Relaxed structures from a DFT study of Co(EtCp) adsorbed on Al/Co-terminated CoAl(110)

They can include metastable forms and reference structures, such as a clean host or a free molecule. Learned potentials proposed many of the starting structures, and made any amorphous part.

A slab (Al32C7Co33H9, net moment 3.5 μB), relaxed in rev-vdW-DF2 with the first 32 atoms held:
81
Lattice="9.8332 0 0 -3.2777 9.2708 0 0 0 25" pbc="T T F"
Al 0 0 6
Co 2.458 0 6
Al 4.917 0 6
Co 7.375 0 6
Co -0.819 2.318 6
Al 1.639 2.318 6
Co 4.097 2.318 6
Al 6.555 2.318 6
Al -1.639 4.635 6
Co 0.819 4.635 6
Al 3.278 4.635 6
Co 5.736 4.635 6
Co -2.458 6.953 6
Al 0 6.953 6
Co 2.458 6.953 6
Al 4.917 6.953 6
Co 0.819 1.159 8.007
Al 3.278 1.159 8.007
Co 5.736 1.159 8.007
Al 8.194 1.159 8.007
Al 0 3.477 8.007
Co 2.458 3.477 8.007
Al 4.917 3.477 8.007
Co 7.375 3.477 8.007
Co -0.819 5.794 8.007
Al 1.639 5.794 8.007
Co 4.097 5.794 8.007
Al 6.555 5.794 8.007
Al -1.639 8.112 8.007
Co 0.819 8.112 8.007
Al 3.278 8.112 8.007
Co 5.736 8.112 8.007
Al 0 0.001 10.021
Co 2.455 -0.001 9.995
Al 4.916 0 10.013
Co 7.377 0.001 9.996
Co -0.819 2.316 9.996
Al 1.63 2.307 9.996
Co 4.09 2.327 10.012
Al 6.554 2.32 10.02
Al -1.639 4.636 10.013
Co 0.831 4.631 10.014
Al 3.277 4.636 10.027
Co 5.724 4.641 10.014
Co 2.466 6.944 10.013
Co -2.459 6.957 9.997
Al 0.001 6.952 10.019
Al 4.924 6.964 9.998
Co 0.829 1.174 11.937
Co 5.737 1.156 11.938
Co 7.381 3.48 11.936
Co -0.824 5.794 11.938
Co 0.818 8.116 11.937
Co 5.726 8.1 11.937
Co 2.448 3.459 11.985
Co 4.107 5.806 11.984
Al 3.289 1.148 12.121
Al 8.2 1.159 12.131
Al -0.014 3.489 12.138
Al 6.57 5.785 12.136
Al -1.642 8.115 12.137
Al 3.262 8.122 12.128
Al 4.945 3.46 12.209
Al 1.608 5.815 12.211
Co 3.268 4.63 13.752
H 5.527 1.775 14.747
H 3.015 1.476 15.091
H 1.609 6.346 15.326
H 4.292 6.767 15.339
C 2.38 5.581 15.399
C 3.792 5.805 15.412
H 1.193 3.675 15.497
C 2.162 4.171 15.491
H 5.511 4.365 15.539
C 4.436 4.531 15.518
C 3.432 3.513 15.583
C 5.085 1.573 15.738
C 3.635 2.042 15.809
H 5.148 0.488 15.906
H 5.709 2.072 16.496
H 3.22 1.8 16.804

A slab (Al32C7Co33H9, net moment 2.8 μB), relaxed in rev-vdW-DF2 with the first 32 atoms held:
81
Lattice="9.8332 0 0 -3.2777 9.2708 0 0 0 25" pbc="T T F"
Al 0 0 6
Co 2.458 0 6
Al 4.917 0 6
Co 7.375 0 6
Co -0.819 2.318 6
Al 1.639 2.318 6
Co 4.097 2.318 6
Al 6.555 2.318 6
Al -1.639 4.635 6
Co 0.819 4.635 6
Al 3.278 4.635 6
Co 5.736 4.635 6
Co -2.458 6.953 6
Al 0 6.953 6
Co 2.458 6.953 6
Al 4.917 6.953 6
Co 0.819 1.159 8.007
Al 3.278 1.159 8.007
Co 5.736 1.159 8.007
Al 8.194 1.159 8.007
Al 0 3.477 8.007
Co 2.458 3.477 8.007
Al 4.917 3.477 8.007
Co 7.375 3.477 8.007
Co -0.819 5.794 8.007
Al 1.639 5.794 8.007
Co 4.097 5.794 8.007
Al 6.555 5.794 8.007
Al -1.639 8.112 8.007
Co 0.819 8.112 8.007
Al 3.278 8.112 8.007
Co 5.736 8.112 8.007
Co 7.366 0.008 10.01
Al 9.831 0.001 10.021
Al 1.639 2.318 10.013
Co 4.109 2.312 10.014
Al 6.555 2.318 10.023
Co 9.003 2.324 10.011
Al -1.631 4.647 9.996
Co 0.819 4.638 9.996
Al 3.28 4.634 10.021
Co 5.746 4.626 10.014
Co -2.457 6.953 9.996
Al -0.001 6.953 10.021
Co 2.454 6.953 9.996
Al 4.916 6.952 10.012
Co -0.819 9.268 9.996
Al 1.632 9.261 10
Co 0.825 1.164 11.938
Co 2.451 3.474 11.939
Co -0.83 5.781 11.937
Co 4.097 5.802 11.939
Co 0.826 8.124 11.937
Co 5.731 8.102 11.938
Co 5.733 1.154 11.984
Co 7.384 3.485 11.983
Al 3.267 1.168 12.131
Al 0.011 3.47 12.131
Al 1.636 5.795 12.136
Al 6.542 5.801 12.137
Al -1.64 8.109 12.131
Al 3.287 8.106 12.132
Al 8.222 1.137 12.186
Al 4.883 3.501 12.205
Co 6.565 2.34 13.757
H 0.29 1.367 14.794
H 5.003 8.898 14.852
H 4.236 2.7 15.345
H 5.449 0.28 15.415
C 5.948 1.246 15.444
C 5.307 2.52 15.41
H 6.165 4.601 15.421
C 7.367 1.448 15.521
C 7.59 2.866 15.516
H 8.56 3.356 15.542
C 6.327 3.526 15.453
C 8.393 0.363 15.673
C 0.005 0.852 15.728
H 0.693 0.003 15.851
H 0.165 1.546 16.567
H 4.876 9.075 16.597

A slab (Al32C7Co33H9, net moment 3.1 μB), relaxed in rev-vdW-DF2 with the first 32 atoms held:
81
Lattice="9.8332 0 0 -3.2777 9.2708 0 0 0 25" pbc="T T F"
Al 0 0 6
Co 2.458 0 6
Al 4.917 0 6
Co 7.375 0 6
Co -0.819 2.318 6
Al 1.639 2.318 6
Co 4.097 2.318 6
Al 6.555 2.318 6
Al -1.639 4.635 6
Co 0.819 4.635 6
Al 3.278 4.635 6
Co 5.736 4.635 6
Co -2.458 6.953 6
Al 0 6.953 6
Co 2.458 6.953 6
Al 4.917 6.953 6
Co 0.819 1.159 8.007
Al 3.278 1.159 8.007
Co 5.736 1.159 8.007
Al 8.194 1.159 8.007
Al 0 3.477 8.007
Co 2.458 3.477 8.007
Al 4.917 3.477 8.007
Co 7.375 3.477 8.007
Co -0.819 5.794 8.007
Al 1.639 5.794 8.007
Co 4.097 5.794 8.007
Al 6.555 5.794 8.007
Al -1.639 8.112 8.007
Co 0.819 8.112 8.007
Al 3.278 8.112 8.007
Co 5.736 8.112 8.007
Al 4.924 0.012 9.993
Co 7.375 0.003 9.995
Al 1.638 2.318 10.014
Co 4.099 2.318 9.998
Al 6.555 2.318 10.021
Co 9.01 2.318 9.995
Co 0.811 4.645 10.014
Al 3.275 4.637 10.022
Co 5.737 4.632 9.997
Al 8.187 4.626 10
Co -2.447 6.949 10.014
Al -0.001 6.953 10.025
Co 2.446 6.957 10.009
Al 4.917 6.952 10.012
Al -3.275 9.27 10.021
Co -0.81 9.262 10.014
Co 5.724 1.143 11.936
Co 0.818 1.166 11.938
Co 2.457 3.471 11.94
Co 7.382 3.488 11.937
Co 4.103 5.795 11.939
Co 5.729 8.109 11.937
Co -0.822 5.788 11.986
Co 0.829 8.128 11.977
Al 3.261 1.167 12.138
Al 8.191 1.159 12.131
Al 0.011 3.468 12.131
Al 4.918 3.474 12.136
Al 6.543 5.803 12.131
Al 3.289 8.098 12.116
Al 1.671 5.775 12.214
Al -1.672 8.138 12.209
Co 0.014 6.99 13.753
H 5.789 0.321 14.807
H 3.171 7.119 14.984
H -1.49 5.119 15.298
H 1.212 5.013 15.444
C -0.82 5.97 15.385
C -1.203 7.347 15.412
H -2.22 7.731 15.356
C 0.605 5.917 15.457
C -0.013 8.135 15.518
H 0.025 9.221 15.549
C 1.115 7.256 15.559
C 2.556 7.625 15.754
C 2.837 9.125 15.752
H 7.191 0.047 15.862
H 5.593 0.361 16.579
H 2.887 7.19 16.716

A slab (Al32C7Co33H9, net moment 3.5 μB), relaxed in rev-vdW-DF2 with the first 32 atoms held:
81
Lattice="9.8332 0 0 -3.2777 9.2708 0 0 0 25" pbc="T T F"
Al 0 0 6
Co 2.458 0 6
Al 4.917 0 6
Co 7.375 0 6
Co -0.819 2.318 6
Al 1.639 2.318 6
Co 4.097 2.318 6
Al 6.555 2.318 6
Al -1.639 4.635 6
Co 0.819 4.635 6
Al 3.278 4.635 6
Co 5.736 4.635 6
Co -2.458 6.953 6
Al 0 6.953 6
Co 2.458 6.953 6
Al 4.917 6.953 6
Co 0.819 1.159 8.007
Al 3.278 1.159 8.007
Co 5.736 1.159 8.007
Al 8.194 1.159 8.007
Al 0 3.477 8.007
Co 2.458 3.477 8.007
Al 4.917 3.477 8.007
Co 7.375 3.477 8.007
Co -0.819 5.794 8.007
Al 1.639 5.794 8.007
Co 4.097 5.794 8.007
Al 6.555 5.794 8.007
Al -1.639 8.112 8.007
Co 0.819 8.112 8.007
Al 3.278 8.112 8.007
Co 5.736 8.112 8.007
Al 0 0 10.026
Co 2.447 0.005 10.013
Al 4.916 0 10.013
Co -0.811 2.309 10.014
Al 1.646 2.328 9.998
Co 4.097 2.321 9.996
Al 6.558 2.317 10.02
Al -1.638 4.637 10.013
Co 0.822 4.636 9.997
Al 3.278 4.636 10.021
Co 5.734 4.636 9.996
Co 2.458 6.95 9.995
Al 4.909 6.942 9.995
Al -0.003 6.954 10.019
Co 7.366 6.963 10.014
Co 4.108 9.267 10.012
Co 5.731 1.159 11.938
Co 2.45 3.464 11.937
Co 7.375 3.485 11.936
Co -0.819 5.791 11.938
Co 4.107 5.809 11.936
Co 0.822 8.112 11.937
Co 0.825 1.173 11.985
Co 5.721 8.097 11.983
Al 3.29 1.148 12.129
Al -0.014 3.489 12.136
Al 4.914 3.482 12.131
Al 1.641 5.793 12.137
Al 6.57 5.787 12.137
Al 3.262 8.119 12.121
Al 8.167 1.182 12.205
Al -1.612 8.091 12.212
Co 6.544 9.262 13.752
H 6.377 1.19 14.714
H 3.636 7.991 15.072
H -1.139 8.247 15.338
C 0.918 0.866 15.418
H 1.667 1.65 15.351
C -2.113 8.728 15.406
C 9.337 1.061 15.515
H 8.831 2.024 15.533
H 6.301 6.987 15.492
C 6.457 8.064 15.488
C 5.421 9.051 15.575
C 6.324 0.711 15.707
C 3.963 8.765 15.79
H 5.277 0.416 15.869
H 6.585 1.466 16.463
H 3.861 8.297 16.787

A slab (Al32C7Co33H9, net moment 3.1 μB), relaxed in rev-vdW-DF2 with the first 32 atoms held:
81
Lattice="9.8332 0 0 -3.2777 9.2708 0 0 0 25" pbc="T T F"
Al 0 0 6
Co 2.458 0 6
Al 4.917 0 6
Co 7.375 0 6
Co -0.819 2.318 6
Al 1.639 2.318 6
Co 4.097 2.318 6
Al 6.555 2.318 6
Al -1.639 4.635 6
Co 0.819 4.635 6
Al 3.278 4.635 6
Co 5.736 4.635 6
Co -2.458 6.953 6
Al 0 6.953 6
Co 2.458 6.953 6
Al 4.917 6.953 6
Co 0.819 1.159 8.007
Al 3.278 1.159 8.007
Co 5.736 1.159 8.007
Al 8.194 1.159 8.007
Al 0 3.477 8.007
Co 2.458 3.477 8.007
Al 4.917 3.477 8.007
Co 7.375 3.477 8.007
Co -0.819 5.794 8.007
Al 1.639 5.794 8.007
Co 4.097 5.794 8.007
Al 6.555 5.794 8.007
Al -1.639 8.112 8.007
Co 0.819 8.112 8.007
Al 3.278 8.112 8.007
Co 5.736 8.112 8.007
Al 0 0 10.014
Co 2.46 0 9.998
Al 4.916 0 10.021
Co 7.371 0 9.995
Al 1.637 2.319 10.022
Co 4.098 2.314 9.997
Al 6.549 2.308 10
Co 9.006 2.328 10.014
Al -1.639 4.635 10.025
Co 0.807 4.64 10.009
Al 3.278 4.634 10.012
Co 5.747 4.631 10.014
Co -2.449 6.944 10.014
Al 0.008 6.965 9.993
Co 2.458 6.956 9.995
Al 4.919 6.952 10.021
Co 0.818 1.153 11.94
Co 5.744 1.17 11.937
Co 2.465 3.478 11.939
Co 4.091 5.791 11.938
Co 0.808 8.095 11.936
Co 5.734 8.119 11.939
Co 7.372 3.47 11.986
Co -0.809 5.81 11.977
Al 8.206 1.15 12.131
Al 3.279 1.155 12.136
Al 4.904 3.485 12.131
Al 1.65 5.779 12.116
Al -1.656 8.119 12.138
Al 3.275 8.112 12.131
Al 0.033 3.457 12.214
Al 6.523 5.819 12.21
Co -1.621 4.672 13.753
H 0.851 7.296 14.8
H 1.538 4.83 14.988
H 6.734 2.779 15.296
H -0.396 2.706 15.438
C 7.393 3.638 15.384
C 6.993 5.01 15.415
H 5.971 5.381 15.361
C -1.014 3.602 15.454
C -1.659 5.812 15.521
C -0.52 4.948 15.559
H -1.635 6.899 15.554
C 1.181 6.836 15.747
C 0.916 5.333 15.754
H 2.255 7.04 15.857
H 0.654 7.34 16.571
H 1.249 4.906 16.718
